Relaxed surfaces of Pt2Si (I4/mmm)

Miller indices refer to the conventional cell with roughly a = 3.9 Å, c = 6.0 Å. A slab's termination, or an adsorbate's site, needn't be the most stable one. Unless it was free, the lattice is the bulk crystal's, which may come from another functional.

A (101) slab with S added as an adsorbate (Pt18SSi9), relaxed in RPBE with the first 15 atoms held:
28
Lattice="-5.9869 3.6222 0 -5.9869 -3.6222 0 0 0 22.5472" pbc="T T F"
Pt -5.987 -3.133 6.103
Pt -7.983 0.489 6.103
Pt -3.991 0.489 6.103
Si -7.983 -1.909 6.629
Si -3.991 -1.909 6.629
Si -5.987 1.713 6.629
Pt -9.978 -0.732 7.569
Pt -5.987 -0.732 7.569
Pt -1.996 -0.732 7.569
Pt -7.983 -1.985 9.181
Pt -3.991 -1.985 9.181
Pt -5.987 1.637 9.181
Si -9.978 -0.776 10.024
Si -5.987 -0.776 10.024
Si -1.996 -0.776 10.024
Pt -5.993 -3.167 10.845
Pt -7.977 0.455 10.845
Pt -3.991 0.428 10.884
Pt -9.978 -0.806 12.41
Pt -6.031 -0.741 12.508
Pt -1.951 -0.741 12.508
Si -6.073 -3.102 13.425
Si -3.991 0.342 13.439
Si -7.896 0.52 13.425
Pt -3.991 -2.059 13.837
Pt -8.018 -1.795 14.112
Pt -5.951 1.827 14.112
S -3.991 1.176 15.497

A (101) slab with S added as an adsorbate (Pt18SSi9), relaxed in RPBE with the first 15 atoms held:
28
Lattice="-5.9869 3.6222 0 -5.9869 -3.6222 0 0 0 22.5472" pbc="T T F"
Pt -5.987 -3.133 6.103
Pt -7.983 0.489 6.103
Pt -3.991 0.489 6.103
Si -7.983 -1.909 6.629
Si -3.991 -1.909 6.629
Si -5.987 1.713 6.629
Pt -9.978 -0.732 7.569
Pt -5.987 -0.732 7.569
Pt -1.996 -0.732 7.569
Pt -7.983 -1.985 9.181
Pt -3.991 -1.985 9.181
Pt -5.987 1.637 9.181
Si -9.978 -0.776 10.024
Si -5.987 -0.776 10.024
Si -1.996 -0.776 10.024
Pt -5.946 -3.166 10.871
Pt -7.983 0.391 10.894
Pt -4.032 0.456 10.871
Pt -1.996 -0.784 12.338
Pt -9.969 -0.828 12.572
Pt -5.996 -0.828 12.572
Si -5.89 -3.178 13.409
Si -4.088 0.444 13.409
Si -7.983 0.245 13.468
Pt -7.983 -2.227 14.148
Pt -3.84 -1.928 14.092
Pt -6.138 1.694 14.092
S -1.996 -0.838 15.433

A (001) slab with S added as an adsorbate (Pt12SSi6), relaxed in RPBE with the first 11 atoms held:
19
Lattice="5.6445 0 0 0 5.6445 0 0 0 23.2885" pbc="T T F"
Si 0 0 6.215
Pt 1.442 1.443 7.412
Pt 4.202 1.443 7.412
Pt 1.442 4.201 7.412
Pt 4.202 4.201 7.412
Si 2.822 0 8.856
Si 0 2.822 8.855
Pt 1.411 1.411 10.394
Pt 4.233 1.411 10.394
Pt 1.411 4.233 10.394
Pt 4.233 4.233 10.394
Si 0 0.002 11.969
Si 2.822 2.824 11.963
Pt 1.441 1.383 13.4
Pt 4.204 1.383 13.4
Pt 1.441 4.266 13.398
Pt 4.203 4.266 13.398
Si 0 2.823 14.722
S 0 2.841 16.72

A (001) slab with S added as an adsorbate (Pt12SSi6), relaxed in RPBE with the first 11 atoms held:
19
Lattice="5.6445 0 0 0 5.6445 0 0 0 23.2885" pbc="T T F"
Si 0 0 6.215
Pt 1.442 1.443 7.412
Pt 4.202 1.443 7.412
Pt 1.442 4.201 7.412
Pt 4.202 4.201 7.412
Si 2.822 0 8.856
Si 0 2.822 8.855
Pt 1.411 1.411 10.394
Pt 4.233 1.411 10.394
Pt 1.411 4.233 10.394
Pt 4.233 4.233 10.394
Si 5.643 0.005 11.924
Si 2.831 2.82 11.919
Pt 1.435 1.382 13.345
Pt 4.187 1.368 13.383
Pt 1.455 4.272 13.381
Pt 4.206 4.263 13.351
Si 5.598 2.771 14.596
S 1.102 3.936 15.883

A (001) slab with S added as an adsorbate (Pt12SSi6), relaxed in RPBE with the first 11 atoms held:
19
Lattice="5.6445 0 0 0 5.6445 0 0 0 23.2885" pbc="T T F"
Si 0 0 6.215
Pt 1.442 1.443 7.412
Pt 4.202 1.443 7.412
Pt 1.442 4.201 7.412
Pt 4.202 4.201 7.412
Si 2.822 0 8.856
Si 0 2.822 8.855
Pt 1.411 1.411 10.394
Pt 4.233 1.411 10.394
Pt 1.411 4.233 10.394
Pt 4.233 4.233 10.394
Si 0 0 11.888
Si 2.822 2.822 11.885
Pt 1.422 1.4 13.414
Pt 4.223 1.4 13.414
Pt 1.422 4.244 13.414
Pt 4.222 4.244 13.414
Si 0 2.822 14.801
S 2.822 0 14.864
